Relaxed surfaces of SiTe2 (P-3m1)

Miller indices refer to the conventional cell with roughly a = 3.8 Å, c = 7.1 Å. A slab's termination, or an adsorbate's site, needn't be the most stable one. Unless it was free, the lattice is the bulk crystal's, which may come from another functional.

A (0001) slab (2 Si and 4 Te atoms), relaxed in r2SCAN+rVV10:
6
Lattice="3.7877 0 0 -1.8938 3.2802 0 0 0 24.2158" pbc="T T F"
Te 1.894 1.093 7.102
Si 0 0 8.706
Te 0 2.187 10.315
Te 1.894 1.093 13.901
Si 0 0 15.51
Te 0 2.187 17.114

A (01-13) slab (9 Si and 18 Te atoms), relaxed in r2SCAN+rVV10:
27
Lattice="3.7877 0 0 -1.8938 11.9274 0 0 0 30.506" pbc="T T F"
Te 2.552 1.79 7.085
Te -0.517 10.024 7.974
Si 1.377 11.657 8.307
Te 0.069 4.469 8.956
Si 1.988 2.697 9.644
Te 0.015 0.86 10.516
Te 1.925 7.21 10.796
Si 0.054 5.414 11.502
Te 1.893 3.576 12.195
Te 0.016 9.926 12.668
Si 1.911 8.116 13.362
Te 0.008 6.287 14.048
Te -0.006 0.716 14.563
Si 0.001 10.824 15.242
Te 1.89 9.004 15.921
Te 1.898 3.432 16.437
Si 0.014 1.603 17.122
Te 0.013 11.72 17.816
Te -0.007 6.143 18.292
Si 1.942 4.304 18.985
Te 0.025 2.508 19.69
Te 1.901 8.857 19.971
Si 0.087 7.02 20.843
Te 1.955 5.248 21.531
Si 1.368 9.987 22.18
Te -0.527 11.619 22.514
Te 0.648 7.927 23.403

A (10-11) slab (6 Si and 12 Te atoms), relaxed in r2SCAN+rVV10:
18
Lattice="3.7877 0 0 1.8938 7.4955 0 0 0 31.5323" pbc="T T F"
Te 3.788 6.663 6.26
Si 3.788 6.325 8.652
Te 3.788 3.894 9.487
Te 1.894 7.413 9.973
Si 1.894 4.564 11.387
Te 1.894 2.207 12.585
Te 3.788 5.578 13.013
Si 3.788 3.18 14.287
Te 3.788 0.803 15.579
Te 1.894 4.14 15.953
Si 1.894 1.762 17.245
Te 3.788 6.859 18.519
Te 3.788 2.735 18.947
Si 3.788 0.378 20.145
Te 1.894 5.025 21.559
Te 1.894 1.049 22.046
Si 3.788 6.113 22.881
Te 3.788 5.775 25.272
